Relaxed structures: FeGa5

In FeGa5, every Ga atom was replaced by Si, In or Sn. Each began in the structure of FeGa5, and the atoms and the lattice relaxed within its symmetry.

FeGa5 (I4/mcm), spin-polarized, relaxed in HSE12 (doubtful):
{"group": "I4/mcm", "cell": {"a": 6.439, "c": 9.888}, "sites": [["Fe", "4a", 0, 0, 0.25], ["Ga", "4c", 0, 0, 0], ["Ga", "16l", 0.1514, 0.3486, 0.3577]]}

FeGa5 (I4/mcm), spin-polarized, relaxed in HSE06 (doubtful):
{"group": "I4/mcm", "cell": {"a": 6.415, "c": 9.835}, "sites": [["Fe", "4a", 0, 0, 0.25], ["Ga", "4c", 0, 0, 0], ["Ga", "16l", 0.1524, 0.3476, 0.3562]]}

FeSi5 (I4/mcm), relaxed in PBEsol:
{"group": "I4/mcm", "cell": {"a": 5.804, "c": 9.204}, "sites": [["Fe", "4a", 0, 0, 0.25], ["Si", "4c", 0, 0, 0], ["Si", "16l", 0.1461, 0.3539, 0.3634]]}

FeSi5 (I4/mcm), relaxed in HSE12:
{"group": "I4/mcm", "cell": {"a": 5.777, "c": 9.099}, "sites": [["Fe", "4a", 0, 0, 0.25], ["Si", "4c", 0, 0, 0], ["Si", "16l", 0.1458, 0.3542, 0.3635]]}

FeSi5 (I4/mcm), relaxed in HSE06:
{"group": "I4/mcm", "cell": {"a": 5.793, "c": 9.134}, "sites": [["Fe", "4a", 0, 0, 0.25], ["Si", "4c", 0, 0, 0], ["Si", "16l", 0.1458, 0.3542, 0.3636]]}

FeIn5 (I4/mcm), spin-polarized, relaxed in PBEsol (doubtful: two programs disagree under PBEsol):
{"group": "I4/mcm", "cell": {"a": 6.946, "c": 10.811}, "sites": [["Fe", "4a", 0, 0, 0.25], ["In", "4c", 0, 0, 0], ["In", "16l", 0.1555, 0.3445, 0.3553]]}

FeIn5 (I4/mcm), spin-polarized, relaxed in HSE12 (doubtful):
{"group": "I4/mcm", "cell": {"a": 7.178, "c": 11.206}, "sites": [["Fe", "4a", 0, 0, 0.25], ["In", "4c", 0, 0, 0], ["In", "16l", 0.1526, 0.3474, 0.3585]]}

FeIn5 (I4/mcm), spin-polarized, relaxed in HSE06:
{"group": "I4/mcm", "cell": {"a": 7.183, "c": 11.2}, "sites": [["Fe", "4a", 0, 0, 0.25], ["In", "4c", 0, 0, 0], ["In", "16l", 0.1529, 0.3471, 0.3582]]}

FeSn5 (I4/mcm), spin-polarized, relaxed in PBEsol (doubtful: two programs disagree under PBEsol):
{"group": "I4/mcm", "cell": {"a": 6.97, "c": 11.423}, "sites": [["Fe", "4a", 0, 0, 0.25], ["Sn", "4c", 0, 0, 0], ["Sn", "16l", 0.1542, 0.3458, 0.3551]]}

FeSn5 (I4/mcm), spin-polarized, relaxed in HSE12:
{"group": "I4/mcm", "cell": {"a": 7.272, "c": 11.423}, "sites": [["Fe", "4a", 0, 0, 0.25], ["Sn", "4c", 0, 0, 0], ["Sn", "16l", 0.1491, 0.3509, 0.3574]]}

FeSn5 (I4/mcm), spin-polarized, relaxed in HSE06:
{"group": "I4/mcm", "cell": {"a": 7.207, "c": 11.382}, "sites": [["Fe", "4a", 0, 0, 0.25], ["Sn", "4c", 0, 0, 0], ["Sn", "16l", 0.1502, 0.3498, 0.3568]]}

FeSi5 (I4/mcm), held on the lattice of FeGa5, spin-polarized, relaxed in r2SCAN:
{"group": "I4/mcm", "cell": {"a": 6.347, "c": 9.513}, "sites": [["Fe", "4a", 0, 0, 0.25], ["Si", "4c", 0, 0, 0], ["Si", "16l", 0.1423, 0.3577, 0.358]]}

FeSi5 (I4/mcm), held on the lattice of FeGa5, spin-polarized, relaxed in PBEsol:
{"group": "I4/mcm", "cell": {"a": 6.27, "c": 9.435}, "sites": [["Fe", "4a", 0, 0, 0.25], ["Si", "4c", 0, 0, 0], ["Si", "16l", 0.1453, 0.3547, 0.3602]]}

FeSi5 (I4/mcm), held on the lattice of FeGa5, spin-polarized, relaxed in HSE12:
{"group": "I4/mcm", "cell": {"a": 6.442, "c": 9.896}, "sites": [["Fe", "4a", 0, 0, 0.25], ["Si", "4c", 0, 0, 0], ["Si", "16l", 0.1394, 0.3606, 0.3589]]}

FeSi5 (I4/mcm), held on the lattice of FeGa5, spin-polarized, relaxed in HSE06:
{"group": "I4/mcm", "cell": {"a": 6.421, "c": 9.843}, "sites": [["Fe", "4a", 0, 0, 0.25], ["Si", "4c", 0, 0, 0], ["Si", "16l", 0.1404, 0.3596, 0.359]]}
